Relaxed structures: P21/c Pd7Se2(100) on R-3m PtCoO2(01-12)

2 cells of Pd7Se2(100) on 6 of PtCoO2(01-12), with [010] along [2-1-10]; the film is strained by +5.0% and −2.3% in the plane and −2.0% along its normal. The learned potential PET-MAD placed the film on the substrate, for up to three pairs of terminations. DFT then relaxed up to 6 Å on each side of the interface, with the rest of the substrate held and the rest of the film rigid, and the same atoms of each slab alone.

The strained slab of P21/c Pd7Se2(100) alone (84 Pd and 24 Se atoms), relaxed in r2SCAN+rVV10:
108
Lattice="5.6307 0 0 0 18.4746 0 0 0 28" pbc="T T F"
Se 5.262 3.231 6.575
Se 4.849 7.848 6.572
Se 5.26 12.46 6.57
Se 4.846 17.081 6.574
Pd 3.26 0.388 6.822
Pd 1.222 5.009 6.817
Pd 3.26 9.629 6.816
Pd 1.213 14.244 6.821
Pd 1.755 2.538 7.713
Pd 2.727 7.157 7.713
Pd 1.752 11.774 7.714
Pd 2.723 16.391 7.716
Pd 3.694 4.502 8.007
Pd 0.785 9.118 8.004
Pd 3.694 13.735 8
Pd 0.783 18.356 8.005
Pd 4.601 1.905 8.518
Pd 5.511 6.521 8.515
Pd 4.6 11.138 8.517
Pd 5.508 15.759 8.52
Se 2.337 1.067 9.559
Pd 0.381 3.984 9.639
Se 2.14 5.69 9.56
Pd 4.101 8.601 9.64
Se 2.34 10.304 9.559
Pd 0.376 13.222 9.638
Se 2.142 14.92 9.56
Pd 4.099 17.841 9.639
Pd 3.111 3.302 10.629
Pd 1.369 7.923 10.63
Pd 3.11 12.541 10.627
Pd 1.368 17.158 10.629
Pd 0.312 1.386 10.961
Pd 4.17 6.002 10.962
Pd 0.313 10.624 10.961
Pd 4.168 15.241 10.964
Pd 3.238 0.774 11.944
Pd 1.246 5.39 11.944
Pd 3.238 10.011 11.944
Pd 1.246 14.627 11.944
Se 5.177 3.569 11.993
Se 4.931 8.188 11.993
Se 5.177 12.806 11.993
Se 4.931 17.425 11.993
Pd 1.716 2.848 13.076
Pd 2.766 7.465 13.076
Pd 1.716 12.086 13.076
Pd 2.766 16.702 13.076
Pd 0.833 0.21 13.508
Pd 3.648 4.828 13.514
Pd 0.833 9.447 13.508
Pd 3.648 14.065 13.514
Pd 4.53 2.19 13.938
Pd 5.58 6.812 13.936
Pd 4.53 11.427 13.938
Pd 5.58 16.049 13.936
Se 2.364 1.472 15.022
Se 2.115 6.094 15.024
Se 2.364 10.709 15.022
Se 2.115 15.331 15.024
Pd 0.425 4.267 15.069
Pd 4.057 8.886 15.072
Pd 0.425 13.505 15.069
Pd 4.057 18.123 15.072
Pd 3.091 3.69 16.08
Pd 1.386 8.312 16.079
Pd 3.091 12.927 16.08
Pd 1.386 17.549 16.079
Pd 0.277 1.707 16.384
Pd 4.206 6.319 16.385
Pd 0.277 10.944 16.384
Pd 4.206 15.556 16.385
Pd 3.125 1.074 17.336
Pd 1.353 5.69 17.336
Pd 3.125 10.311 17.336
Pd 1.353 14.927 17.336
Se 5.224 3.921 17.439
Se 4.883 8.541 17.439
Se 5.224 13.158 17.439
Se 4.883 17.778 17.439
Pd 1.666 3.15 18.654
Pd 2.812 7.769 18.652
Pd 1.666 12.388 18.654
Pd 2.812 17.006 18.652
Pd 0.851 0.512 18.876
Pd 3.625 5.13 18.88
Pd 0.851 9.749 18.876
Pd 3.625 14.367 18.88
Pd 4.451 2.431 19.214
Pd 0.025 7.048 19.21
Pd 4.451 11.668 19.214
Pd 0.025 16.285 19.21
Se 2.482 1.544 20.642
Pd 0.196 4.55 20.577
Se 2 6.162 20.644
Pd 4.283 9.168 20.577
Se 2.482 10.781 20.642
Pd 0.196 13.787 20.577
Se 2 15.4 20.644
Pd 4.283 18.405 20.577
Pd 3.069 3.864 21.227
Pd 1.403 8.479 21.224
Pd 3.069 13.101 21.227
Pd 1.403 17.716 21.224
Pd 0.274 1.958 21.426
Pd 4.211 6.58 21.427
Pd 0.274 11.196 21.426
Pd 4.211 15.818 21.427
